Relaxed structures from a DFT study of interstitial H near the interface of amorphous HfO2 on amorphous SiO2

They can include metastable forms and reference structures, such as a clean host or a free molecule. Learned potentials proposed many of the starting structures, and made any amorphous part.

A periodic cell (HHf40O150Si35, charge -1), relaxed in r2SCAN:
226
Lattice="11 0 0 0 11 0 0 0 24.3671" pbc="T T T"
O 7.042 3.696 0.075
Si 7.985 2.369 0.188
Hf 8.039 7.348 0.158
Hf 3.326 10.771 0.223
O 1.214 3.272 0.575
O 0.81 8.751 0.591
O 7.005 1.26 0.92
Hf 4.326 7.604 0.905
O 9.3 2.792 1.083
Hf 10.583 4.612 1.156
O 6.24 8.002 1.222
O 1.647 0.282 1.259
O 9.029 8.714 1.403
Hf 10.82 10.431 1.409
O 8.712 5.828 1.507
Hf 7.248 10.082 1.477
O 3.987 0.9 1.873
O 3.458 9.295 1.873
O 8.984 0.141 1.983
Hf 2.23 2.106 2.08
O 0.646 5.859 2.281
O 4.144 3.385 2.53
O 3.437 6.711 2.474
Hf 5.642 1.96 2.712
O 0.135 1.349 2.89
O 5.833 10.798 2.935
O 7.364 3.016 2.983
O 0.19 9.142 3.011
Hf 9.222 1.876 3.118
O 9.807 4.114 3.232
Hf 7.896 4.976 3.25
Hf 1.619 7.633 3.222
O 7.519 9.119 3.295
O 1.482 3.435 3.415
Hf 9.323 8.282 3.411
Hf 3.725 10.459 3.509
Hf 4.006 5.097 3.69
O 5.973 5.503 3.652
O 2.522 0.997 3.919
Hf 0.378 4.98 4.334
O 8.355 6.669 4.347
O 8.162 0.585 4.368
O 10.915 7.103 4.398
O 2.748 8.762 4.457
O 5.325 1.698 4.635
O 2.183 5.975 4.58
Hf 6.671 10.076 4.859
Hf 1.111 1.956 5.015
O 9.994 2.304 5.166
O 4.683 10.174 5.227
O 3.865 3.884 5.321
O 9.251 9.098 5.306
O 7.654 4.428 5.456
O 6.14 8.155 5.463
O 4.465 6.284 5.586
O 0.279 0.143 5.718
O 1.264 3.872 5.82
Hf 6.526 6.205 5.758
O 10.176 5.299 6.029
Hf 9.191 0.321 6.087
Hf 4.11 8.369 6.15
Hf 9.82 7.3 6.214
Hf 4.434 2.206 6.36
O 2.412 1.64 6.618
Hf 9.103 3.6 6.599
Hf 2.734 5.153 6.595
O 7.28 10.64 6.703
O 8.361 1.824 7.147
O 8.053 6.815 7.075
O 0.443 8.029 7.135
Hf 0.806 10.065 7.286
O 3.083 7.04 7.407
O 2.763 9.734 7.363
O 4.873 0.557 7.544
O 5.906 2.891 7.59
O 9.769 10.302 7.777
O 3.412 3.681 7.931
O 5.064 8.726 7.911
O 10.966 3.053 7.967
O 1.245 5.487 8.044
O 5.838 5.79 8.035
Hf 6.752 0.98 8.237
Hf 1.802 2.246 8.517
O 8.773 4.249 8.488
O 0.839 0.483 8.717
Hf 1.659 7.397 8.813
Hf 7.782 6.056 8.962
Hf 4.023 10.335 8.97
Hf 10.799 4.618 9.239
Hf 5.083 4.023 9.25
O 9.777 6.489 9.27
Hf 4.903 7.371 9.388
O 3.302 1.264 9.501
O 8.419 1.139 9.647
O 0.414 8.938 9.571
O 6.094 10.453 9.611
O 3.174 8.475 9.667
O 6.943 7.612 9.836
Hf 10.047 10.811 9.755
O 3.79 5.78 9.889
O 5.945 2.212 10.042
O 1.339 3.481 10.243
O 6.846 4.649 10.179
O 1.042 6.267 10.508
Hf 7.942 2.935 10.572
O 9.043 9.264 10.663
O 9.817 3.693 10.886
Hf 10.399 7.677 10.916
O 3.964 3.64 11
Hf 7.046 9.37 11.055
O 10.794 0.862 11.194
O 5.122 8.356 11.29
O 3.882 10.588 11.267
Hf 4.167 1.678 11.4
Hf 2.551 5.073 11.487
Hf 0.243 2.6 11.898
O 8.991 6.64 11.947
Si 4.202 9.326 12.23
O 7.4 10.93 12.188
O 2.35 1.883 12.356
O 7.823 2.487 12.436
O 0.359 7.971 12.58
O 5.423 1.553 12.889
O 0.982 4.336 12.926
H 5.544 6.053 12.889
O 3.294 5.907 13.007
O 7.281 8.237 13.005
O 2.963 8.701 13.036
Si 6.997 1.226 13.06
Si 8.397 7.072 13.37
O 5.276 9.783 13.385
O 0.308 1.946 13.799
Si 1.816 1.402 13.852
O 1.825 10.817 13.92
Si 4.612 6.035 14.079
Si 0.061 7.63 14.125
O 7.762 5.882 14.245
Si 6.221 8.746 14.21
O 9.645 4.117 14.261
O 9.465 7.854 14.322
Si 0.232 4.56 14.395
Si 2.288 9.358 14.37
O 5.072 4.48 14.546
O 7.432 1.026 14.606
O 0.378 6.142 14.598
O 5.445 7.467 14.681
O 2.802 2.045 14.933
O 1.009 8.604 14.984
Si 8.428 4.728 15.169
O 7.151 9.509 15.293
O 3.615 6.259 15.524
O 3.385 9.477 15.533
O 7.247 3.786 15.771
O 0.738 3.919 15.788
Si 7.739 10.96 15.763
Si 5.609 3.888 15.932
O 9.304 0.028 16.21
O 4.97 2.425 16.308
Si 3.413 2.016 16.43
O 9.214 5.364 16.436
O 0.373 1.51 16.891
Si 4.209 6.214 17.009
Si 3.391 10.011 17.047
O 6.989 0.319 17.145
O 3.084 0.582 17.083
Si 0.937 3.038 17.118
O 5.11 4.848 17.158
O 2.538 3.025 17.356
Si 10.066 0.733 17.461
O 5.256 7.372 17.497
O 4.865 9.892 17.589
Si 8.95 5.734 17.973
O 2.422 9.108 17.965
O 3.027 6.463 18.13
O 7.611 6.559 18.09
Si 6.23 10.376 18.194
O 9.203 1.875 18.255
O 0.19 3.565 18.472
O 10.188 6.605 18.514
Si 6.436 7.498 18.572
O 7.02 9.016 18.583
O 10.403 10.625 18.604
O 8.736 4.399 18.855
Si 2.64 7.822 18.937
Si 9.732 3.166 19.09
O 5.97 0.24 19.521
O 1.278 7.564 19.724
Si 10.726 7.245 19.884
O 5.993 7.056 20.083
O 3.723 8.284 20.078
Si 9.923 10.232 20.105
O 9.956 8.627 20.249
O 8.431 10.759 20.419
Si 7.031 0.511 20.687
O 9.713 2.886 20.704
O 7.235 2.098 20.791
Si 4.771 7.516 21.043
O 10.508 6.18 21.099
O 10.905 10.937 21.19
Si 8.379 2.861 21.635
O 3.961 6.27 21.689
O 7.82 4.328 22.009
O 6.364 10.983 22.052
O 5.402 8.508 22.194
O 0.989 1.885 22.615
O 1.025 7.519 22.65
Si 0.422 0.349 22.655
O 5.206 4.215 22.67
Si 10.664 6.579 22.664
O 2.596 4.123 22.777
Si 3.887 5.145 22.866
O 8.547 2.051 23.049
Si 6.139 9.715 22.993
O 1.725 10.296 22.963
Si 6.694 4.63 23.145
O 9.412 7.437 23.149
Si 1.981 2.813 23.518
O 6.769 6.164 23.556
Si 1.586 8.696 23.569
O 10.77 5.328 23.702
O 7.501 9.316 23.779
O 10.444 0.044 23.875
O 3.186 8.625 23.851
O 3.12 1.804 24.086
O 3.932 5.927 24.272
O 5.272 10.245 24.281

A periodic cell (HHf40O150Si35, charge -1), relaxed in r2SCAN:
226
Lattice="11 0 0 0 11 0 0 0 24.3671" pbc="T T T"
O 7.031 3.679 0.08
Si 7.989 2.359 0.198
Hf 8.049 7.344 0.173
Hf 3.332 10.768 0.211
O 1.242 3.26 0.556
O 0.827 8.751 0.608
O 7.011 1.24 0.907
Hf 4.345 7.606 0.895
O 9.307 2.78 1.082
Hf 10.595 4.584 1.156
O 6.26 8.004 1.236
O 1.667 0.286 1.259
O 9.032 8.706 1.417
Hf 10.837 10.446 1.432
O 8.721 5.788 1.458
Hf 7.26 10.076 1.485
O 3.999 0.894 1.853
O 3.467 9.286 1.867
O 8.992 0.138 2.006
Hf 2.251 2.116 2.076
O 0.63 5.871 2.266
O 3.438 6.705 2.445
O 4.138 3.375 2.502
Hf 5.646 1.959 2.685
O 0.147 1.366 2.872
O 5.855 10.805 2.92
O 7.375 2.995 2.964
O 0.206 9.152 3.015
Hf 9.228 1.873 3.134
O 9.805 4.103 3.22
Hf 7.887 4.972 3.2
Hf 1.637 7.639 3.197
O 7.541 9.139 3.318
O 1.484 3.455 3.386
Hf 9.338 8.292 3.431
Hf 3.739 10.462 3.493
O 5.969 5.495 3.594
Hf 3.999 5.096 3.676
O 2.55 1.02 3.922
Hf 0.363 4.999 4.306
O 8.361 6.656 4.277
O 8.187 0.595 4.411
O 10.939 7.118 4.403
O 2.751 8.765 4.445
O 5.322 1.689 4.601
O 2.181 5.98 4.552
Hf 6.695 10.1 4.87
Hf 1.11 1.987 4.991
O 9.977 2.305 5.175
O 4.711 10.156 5.186
O 3.814 3.867 5.289
O 9.302 9.081 5.331
O 7.621 4.42 5.406
O 4.476 6.272 5.529
O 6.173 8.167 5.473
O 0.271 0.161 5.572
Hf 6.536 6.214 5.719
O 1.222 3.887 5.797
O 10.144 5.29 5.974
Hf 9.205 0.353 6.149
Hf 4.153 8.351 6.139
Hf 9.888 7.3 6.226
Hf 4.398 2.178 6.313
O 2.362 1.639 6.631
Hf 9.044 3.614 6.553
Hf 2.699 5.14 6.576
O 7.333 10.647 6.718
O 8.077 6.882 7.008
Hf 0.955 10.041 7.026
O 0.526 8.027 7.143
O 2.885 9.715 7.142
O 8.445 1.819 7.327
O 3.107 7.013 7.404
O 4.903 0.556 7.477
O 5.872 2.93 7.467
O 10.018 10.289 7.72
O 3.361 3.692 7.919
O 5.847 5.84 7.925
O 5.072 8.788 7.941
O 10.974 2.964 8.007
O 1.177 5.463 8.004
Hf 6.742 0.974 8.288
O 8.784 4.412 8.329
Hf 1.756 2.169 8.596
O 1.264 0.188 8.666
Hf 7.814 6.161 8.89
Hf 1.685 7.3 8.86
Hf 3.849 10.399 8.886
Hf 5.137 4.079 9.054
Hf 10.735 4.579 9.226
O 9.787 6.512 9.287
Hf 4.894 7.435 9.398
O 3.459 1.401 9.477
O 8.201 10.995 9.514
O 3.152 8.529 9.614
O 6.998 7.802 9.678
O 0.464 8.764 9.691
Hf 10.235 10.493 9.709
O 5.737 10.772 9.769
O 6.237 2.431 9.906
O 3.678 5.848 9.87
O 6.707 4.977 10.172
O 1.219 3.443 10.323
O 1.045 6.107 10.515
O 10.812 1.069 10.716
Hf 7.226 9.603 10.704
O 4.096 3.608 10.825
O 9.495 3.892 10.831
O 9.242 9.124 10.881
Hf 10.443 7.499 11.036
O 5.165 8.45 11.216
Hf 4.45 1.615 11.251
Hf 7.525 3.442 11.254
O 3.717 10.634 11.318
Hf 2.555 4.86 11.387
Hf 10.699 2.571 11.928
O 9.067 6.498 12.123
Si 4.196 9.357 12.168
O 7.532 10.698 12.302
O 6.18 1.942 12.427
O 2.886 1.977 12.431
O 8.688 2.079 12.448
O 0.527 7.818 12.617
H 7.032 4.387 12.704
O 0.83 4.226 12.918
O 3.391 5.772 12.95
Si 7.473 1.111 12.998
O 7.292 8.172 12.968
O 3.039 8.616 13.039
O 5.235 9.828 13.365
O 0.455 1.67 13.521
Si 8.442 7.126 13.453
Si 2.03 1.424 13.691
O 2.225 10.854 13.939
Si 6.16 8.679 14.042
Si 0.147 7.633 14.156
O 9.554 4.165 14.263
Si 4.266 6.049 14.277
O 5.278 7.337 14.258
O 9.559 7.946 14.324
Si 0.167 4.564 14.39
Si 2.438 9.341 14.373
O 7.761 6.067 14.473
O 7.494 0.942 14.598
O 5.037 4.644 14.579
O 0.401 6.129 14.681
O 2.678 2.203 14.943
O 1.089 8.669 14.957
Si 8.377 4.781 15.228
O 7.002 9.371 15.26
O 3.483 9.313 15.619
O 0.621 3.816 15.75
O 3.427 6.334 15.665
Si 7.6 10.82 15.749
O 7.165 3.837 15.78
Si 5.543 3.953 15.953
O 4.872 2.505 16.272
O 9.115 10.851 16.349
Si 3.324 2.038 16.395
O 9.209 5.271 16.524
O 3.092 0.541 16.929
O 0.216 1.422 16.864
O 6.675 0.277 16.988
Si 0.809 2.942 17.085
Si 4.158 6.274 17.116
Si 3.338 9.97 17.084
O 5 4.879 17.19
O 5.294 7.411 17.341
O 2.405 2.937 17.392
Si 9.938 0.646 17.503
O 4.674 9.846 17.926
Si 8.897 5.688 18.039
O 2.279 9.134 17.98
O 7.574 6.553 18.108
Si 6.126 10.396 18.206
O 9.07 1.806 18.277
O 3.068 6.562 18.28
O 0.062 3.498 18.425
Si 6.415 7.554 18.501
O 7.015 9.066 18.489
O 10.132 6.56 18.576
O 10.352 10.593 18.665
O 8.634 4.355 18.911
Si 2.555 7.921 19.031
Si 9.63 3.104 19.092
O 6.02 0.319 19.502
O 1.19 7.594 19.765
Si 10.652 7.228 19.937
O 5.864 7.155 19.977
O 3.597 8.39 20.197
Si 9.882 10.203 20.168
O 9.856 8.595 20.298
O 8.41 10.763 20.503
Si 7.018 0.536 20.726
O 9.691 2.839 20.704
O 7.206 2.123 20.845
Si 4.71 7.566 21.043
O 10.484 6.151 21.138
O 10.902 10.89 21.221
Si 8.38 2.862 21.666
O 3.957 6.27 21.656
O 7.852 4.339 22.041
O 6.3 10.982 22.051
O 5.418 8.492 22.195
O 0.991 1.874 22.604
O 5.223 4.228 22.648
Si 0.426 0.339 22.674
Si 10.674 6.562 22.696
O 1.033 7.504 22.664
O 2.612 4.114 22.754
Si 3.894 5.148 22.843
Si 6.141 9.707 23.002
O 1.727 10.286 22.973
O 8.558 2.038 23.063
Si 6.701 4.634 23.16
O 9.433 7.433 23.177
Si 2 2.801 23.497
O 6.769 6.166 23.572
Si 1.593 8.685 23.581
O 10.79 5.299 23.705
O 3.196 8.617 23.841
O 7.513 9.319 23.768
O 10.449 0.047 23.896
O 3.143 1.784 24.039
O 3.94 5.935 24.245
O 5.276 10.213 24.297

A periodic cell (HHf40O150Si35, charge -1), relaxed in r2SCAN:
226
Lattice="11 0 0 0 11 0 0 0 24.3671" pbc="T T T"
O 7.037 3.678 0.063
Si 8.002 2.362 0.175
Hf 8.079 7.337 0.159
Hf 3.331 10.775 0.176
O 1.258 3.229 0.54
O 0.782 8.743 0.517
O 7.02 1.246 0.893
Hf 4.356 7.63 0.887
O 9.331 2.792 1.046
Hf 10.638 4.607 1.147
O 1.655 0.277 1.198
O 6.283 7.997 1.236
O 8.771 5.767 1.414
O 9.062 8.684 1.425
Hf 10.837 10.401 1.358
Hf 7.292 10.071 1.486
O 3.978 0.904 1.83
O 3.444 9.279 1.864
O 9.025 0.151 1.951
Hf 2.215 2.085 2.083
O 0.67 5.874 2.293
O 4.177 3.388 2.479
O 3.474 6.719 2.451
Hf 5.665 1.957 2.612
O 0.196 1.362 2.852
O 7.405 2.984 2.92
O 5.848 10.791 2.876
O 0.253 9.133 2.982
Hf 9.289 1.879 3.101
Hf 7.93 4.935 3.144
O 9.852 4.116 3.21
Hf 1.689 7.639 3.24
O 7.616 9.198 3.335
O 1.521 3.448 3.408
O 6.011 5.516 3.541
Hf 9.394 8.296 3.456
Hf 3.747 10.456 3.49
Hf 4.049 5.09 3.646
O 2.568 1.01 3.916
O 8.348 6.674 4.206
Hf 0.424 4.995 4.343
O 8.268 0.602 4.37
O 10.973 7.116 4.461
O 2.802 8.775 4.462
O 5.424 1.677 4.55
O 2.248 5.985 4.571
Hf 6.695 10.186 4.831
Hf 1.179 1.99 5.04
O 10.085 2.336 5.14
O 4.706 10.239 5.212
O 3.919 3.89 5.266
O 7.695 4.442 5.337
O 6.191 8.249 5.393
O 9.379 9.06 5.364
O 4.575 6.301 5.582
Hf 6.636 6.314 5.552
O 0.387 0.155 5.74
O 1.339 3.906 5.825
O 10.217 5.308 6.03
Hf 9.309 0.287 6.091
Hf 4.183 8.427 6.187
Hf 4.52 2.199 6.258
Hf 9.95 7.318 6.334
Hf 9.088 3.628 6.52
O 2.493 1.666 6.611
Hf 2.833 5.19 6.593
O 7.384 10.62 6.667
O 8.056 6.787 7.017
O 8.502 1.806 7.128
O 0.583 8.042 7.217
O 2.918 9.835 7.282
Hf 0.967 10.07 7.3
O 6.062 2.902 7.364
O 4.958 0.634 7.532
O 3.184 7.067 7.455
O 9.905 10.287 7.789
O 3.538 3.712 7.876
O 5.161 8.748 7.913
O 0.072 3.029 8.011
O 1.336 5.485 8.044
Hf 6.883 0.981 8.186
O 5.786 5.795 8.225
O 8.849 4.294 8.39
Hf 1.904 2.287 8.498
O 1.014 0.451 8.786
Hf 7.794 6.065 8.958
Hf 1.81 7.328 8.988
Hf 4.119 10.481 9.007
Hf 5.329 3.91 9.061
Hf 10.846 4.646 9.202
O 9.79 6.542 9.17
Hf 4.89 7.442 9.394
O 6.174 10.456 9.531
O 8.523 1.032 9.597
O 3.42 1.427 9.557
O 3.216 8.707 9.614
O 0.489 8.868 9.699
O 6.206 2.207 9.821
Hf 10.171 10.747 9.778
O 6.927 7.601 9.875
O 3.426 6.175 10.012
O 7.021 4.591 10.164
O 1.463 3.458 10.311
O 0.909 6.126 10.54
Hf 8.061 2.838 10.555
O 4.163 3.825 10.699
O 9.082 9.252 10.687
O 9.887 3.713 10.826
Hf 10.404 7.603 10.922
Hf 7.079 9.404 10.979
O 10.609 0.907 11.26
O 5.1 8.466 11.326
O 4.011 10.785 11.267
Hf 2.621 5.026 11.529
Hf 3.903 1.963 11.555
Hf 0.265 2.615 11.874
O 8.908 6.628 11.894
Si 4.184 9.502 12.219
O 7.237 10.946 12.159
O 2.091 1.454 12.375
O 7.835 2.459 12.428
H 3.139 3.475 12.603
O 0.384 7.759 12.611
O 5.364 1.74 12.838
Si 6.901 1.263 13.019
O 0.87 4.347 12.967
O 7.243 8.266 12.983
O 2.846 8.991 12.979
O 3.387 6.053 13.063
Si 8.348 7.078 13.317
O 5.188 9.848 13.478
O 0.159 2.057 13.843
Si 1.551 1.268 13.922
O 7.625 5.9 14.15
Si 6.144 8.741 14.142
Si 0.041 7.465 14.151
O 1.321 10.729 14.243
O 9.444 7.79 14.285
O 9.49 4.11 14.357
Si 0.107 4.431 14.433
Si 4.264 6.149 14.403
O 5.316 7.4 14.413
Si 2.143 9.366 14.402
O 7.302 0.974 14.568
O 4.994 4.707 14.609
O 0.27 6.005 14.736
O 2.68 1.863 14.904
O 1.053 8.365 15.014
Si 8.284 4.819 15.168
O 7.04 9.42 15.306
O 3.291 9.505 15.533
Si 7.595 10.913 15.727
O 7.123 3.845 15.762
O 3.494 6.411 15.828
O 0.59 3.807 15.853
Si 5.509 3.926 15.934
O 4.881 2.447 16.122
O 9.151 10.956 16.214
Si 3.367 1.951 16.36
O 8.923 5.611 16.429
O 0.326 1.354 16.882
O 6.766 0.304 17.059
O 3.239 0.556 17.144
Si 0.88 2.888 17.128
Si 3.367 9.966 17.07
O 4.951 4.738 17.24
Si 4.28 6.222 17.24
O 2.488 2.937 17.297
Si 9.987 0.611 17.442
O 5.579 7.178 17.41
O 4.811 9.641 17.655
Si 8.978 5.718 18.023
O 2.357 9.139 18.02
Si 6.155 10.32 18.164
O 9.149 1.754 18.254
O 3.256 6.611 18.428
O 0.202 3.371 18.525
O 10.34 6.445 18.49
O 7.089 9.042 18.51
O 7.81 6.589 18.637
O 10.324 10.496 18.573
O 8.759 4.274 18.696
Si 6.544 7.522 18.658
Si 9.705 3.044 19.07
Si 2.631 7.958 19.104
O 5.918 0.171 19.502
O 1.251 7.591 19.782
Si 10.717 7.176 19.879
O 5.846 7.222 20.084
Si 9.863 10.14 20.092
O 9.876 8.529 20.209
O 3.608 8.491 20.3
O 8.381 10.692 20.427
Si 6.981 0.451 20.674
O 9.649 2.833 20.684
O 7.181 2.04 20.772
O 10.511 6.121 21.099
Si 4.686 7.603 21.133
O 10.865 10.865 21.149
Si 8.32 2.816 21.616
O 3.911 6.293 21.682
O 7.776 4.291 21.976
O 6.307 10.937 22.04
O 5.409 8.461 22.321
Si 0.409 0.323 22.602
O 0.972 1.865 22.559
O 1.053 7.494 22.607
O 5.191 4.244 22.663
Si 10.695 6.552 22.656
O 2.591 4.116 22.753
Si 3.862 5.159 22.86
O 1.717 10.28 22.898
O 8.518 2.02 23.027
Si 6.158 9.706 23.043
Si 6.686 4.627 23.142
O 9.444 7.413 23.14
Si 1.994 2.775 23.462
Si 1.591 8.691 23.518
O 6.798 6.155 23.561
O 10.834 5.311 23.692
O 10.44 0.034 23.833
O 3.187 8.64 23.83
O 7.545 9.329 23.785
O 3.155 1.747 23.941
O 3.922 5.95 24.259
O 5.296 10.222 24.332

A periodic cell (HHf40O150Si35, charge +1), relaxed in r2SCAN:
226
Lattice="11 0 0 0 11 0 0 0 24.3671" pbc="T T T"
O 7.047 3.645 0.122
Hf 8.041 7.344 0.13
Si 8.044 2.344 0.193
Hf 3.263 10.702 0.275
O 0.811 8.599 0.491
O 1.198 3.269 0.579
O 7.085 1.194 0.909
Hf 4.348 7.56 0.938
O 9.353 2.793 1.085
Hf 10.622 4.647 1.139
Hf 10.8 10.201 1.245
O 1.543 0.226 1.347
O 8.735 5.73 1.335
O 6.263 8.017 1.278
O 9.062 8.66 1.434
Hf 7.328 10.061 1.511
O 3.954 0.821 1.888
O 3.39 9.22 1.917
O 9.147 0.146 1.996
Hf 2.249 2.122 2.08
O 0.582 5.952 2.344
O 4.216 3.281 2.406
O 3.425 6.661 2.497
Hf 5.698 1.884 2.601
O 7.427 2.914 2.935
O 5.856 10.755 2.884
Hf 7.848 4.896 3.004
O 0.237 9.075 2.99
O 0.308 1.725 3.055
Hf 9.32 1.896 3.118
O 9.82 4.156 3.229
Hf 1.69 7.629 3.267
O 1.841 3.72 3.363
O 7.659 9.224 3.363
O 5.9 5.393 3.47
Hf 9.392 8.263 3.505
Hf 3.704 10.453 3.526
Hf 3.844 4.911 3.585
O 2.627 1.084 3.992
O 8.255 6.62 4.052
O 8.276 0.597 4.39
Hf 0.354 5.044 4.359
O 2.758 8.792 4.524
O 5.468 1.656 4.564
O 2.193 6.027 4.647
O 10.917 7.106 4.573
Hf 6.696 10.19 4.843
Hf 1.141 2.038 5.021
O 9.992 2.38 5.23
O 4.701 10.236 5.219
O 3.905 3.889 5.34
O 7.58 4.416 5.321
Hf 6.562 6.286 5.356
O 6.167 8.251 5.351
O 9.331 8.989 5.441
O 4.552 6.307 5.626
O 0.328 0.211 5.657
O 1.27 3.919 5.811
Hf 9.258 0.379 6.131
O 10.126 5.294 6.103
Hf 4.474 2.128 6.212
Hf 4.186 8.399 6.163
Hf 9.917 7.309 6.446
Hf 8.945 3.663 6.512
O 2.455 1.673 6.647
Hf 2.786 5.221 6.588
O 7.375 10.632 6.709
O 7.922 6.713 6.964
O 8.389 1.849 7.187
O 0.589 8.095 7.231
O 2.92 9.803 7.237
Hf 0.982 10.11 7.162
O 4.943 0.567 7.488
O 5.899 2.877 7.471
O 3.201 7.056 7.511
O 9.964 10.357 7.782
O 5.144 8.748 7.926
O 3.389 3.763 7.986
O 1.251 5.539 8.005
O 0.03 3.001 8.062
Hf 6.802 0.963 8.215
O 5.693 5.674 8.432
Hf 1.855 2.261 8.538
O 8.673 4.217 8.512
O 1.142 0.358 8.743
Hf 7.745 6.083 8.871
Hf 4.036 10.434 8.931
O 9.74 6.582 9.023
Hf 1.74 7.363 8.957
Hf 5.084 3.862 9.117
Hf 10.808 4.647 9.175
Hf 4.837 7.425 9.377
O 3.523 1.462 9.505
O 8.501 0.98 9.631
O 3.164 8.689 9.617
O 6.079 10.494 9.596
O 0.439 8.873 9.735
O 6.909 7.596 9.829
Hf 10.232 10.698 9.755
O 6.164 2.275 9.936
O 3.352 6.158 10.024
O 1.414 3.554 10.288
Hf 8.139 2.773 10.509
O 7.011 4.677 10.463
O 0.831 6.153 10.511
O 9.046 9.256 10.649
O 9.874 3.775 10.863
Hf 10.324 7.597 10.896
O 4.063 3.783 10.962
Hf 7.05 9.385 10.979
O 10.866 0.998 11.06
H 6.869 5.059 11.338
O 5.082 8.412 11.286
O 3.88 10.704 11.299
Hf 4.156 1.772 11.457
Hf 2.523 5.096 11.49
Hf 0.262 2.684 11.901
O 8.844 6.607 11.874
Si 4.145 9.39 12.209
O 7.318 10.876 12.195
O 2.376 1.995 12.378
O 8.006 2.371 12.392
O 0.302 7.829 12.556
O 5.516 1.699 12.85
Si 7.05 1.214 13.042
O 0.991 4.403 13.004
O 3.446 5.924 13.042
O 7.196 8.223 12.976
O 2.877 8.747 12.979
Si 8.32 7.06 13.317
O 5.162 9.793 13.439
O 0.295 1.937 13.768
Si 1.824 1.484 13.87
O 1.992 10.915 13.974
O 7.641 5.853 14.143
Si 0.009 7.63 14.121
Si 6.118 8.711 14.16
O 9.623 4.205 14.269
O 9.399 7.797 14.277
Si 4.286 6.068 14.407
O 5.315 7.348 14.433
Si 2.261 9.392 14.354
Si 0.213 4.62 14.462
O 7.421 0.959 14.589
O 5.045 4.64 14.619
O 0.407 6.197 14.716
O 2.775 2.218 14.921
O 0.891 8.736 14.883
Si 8.364 4.781 15.142
O 7.028 9.42 15.295
O 3.328 9.308 15.56
O 7.201 3.808 15.741
O 0.681 3.912 15.832
O 3.446 6.304 15.789
Si 7.661 10.881 15.753
Si 5.585 3.921 15.979
O 9.22 10.929 16.221
O 4.934 2.461 16.282
Si 3.381 2.023 16.409
O 9.075 5.504 16.392
O 0.307 1.461 16.848
O 3.068 0.53 16.906
Si 3.349 9.957 17.04
O 6.869 0.305 17.086
Si 0.886 2.975 17.131
O 5.065 4.831 17.235
Si 4.195 6.214 17.234
Si 10.009 0.67 17.441
O 2.489 2.955 17.391
O 5.312 7.363 17.468
O 4.79 9.867 17.672
Si 8.92 5.734 17.975
O 2.386 9.102 18.01
O 9.151 1.812 18.24
Si 6.173 10.398 18.207
O 7.624 6.582 18.262
O 3.098 6.493 18.39
O 0.152 3.492 18.483
O 10.209 6.543 18.491
Si 6.433 7.543 18.622
O 7.004 9.059 18.585
O 10.37 10.569 18.577
O 8.696 4.341 18.75
Si 9.678 3.113 19.064
Si 2.595 7.893 19.079
O 5.964 0.283 19.522
O 1.194 7.623 19.762
Si 10.656 7.228 19.875
O 5.887 7.119 20.09
Si 9.892 10.196 20.084
O 9.835 8.588 20.216
O 3.627 8.373 20.252
O 8.435 10.797 20.434
Si 7.019 0.52 20.705
O 9.669 2.885 20.681
O 7.196 2.109 20.84
O 10.445 6.151 21.079
Si 4.717 7.541 21.124
O 10.952 10.86 21.126
Si 8.367 2.862 21.649
O 3.95 6.254 21.741
O 7.823 4.326 22.063
O 6.352 10.957 22.054
O 5.419 8.474 22.274
O 1.054 7.475 22.54
Si 0.441 0.284 22.595
O 0.988 1.828 22.612
Si 10.676 6.557 22.632
O 5.207 4.183 22.714
O 2.605 4.069 22.795
Si 3.882 5.108 22.902
Si 6.118 9.726 23.035
O 1.749 10.242 22.956
O 8.587 2.044 23.052
Si 6.688 4.601 23.197
O 9.439 7.426 23.151
Si 1.956 2.773 23.53
Si 1.632 8.612 23.49
O 6.74 6.136 23.619
O 10.84 5.328 23.681
O 7.493 9.335 23.821
O 10.425 10.933 23.774
O 3.208 8.559 23.863
O 3.051 1.756 24.173
O 3.926 5.88 24.319
O 5.214 10.256 24.288
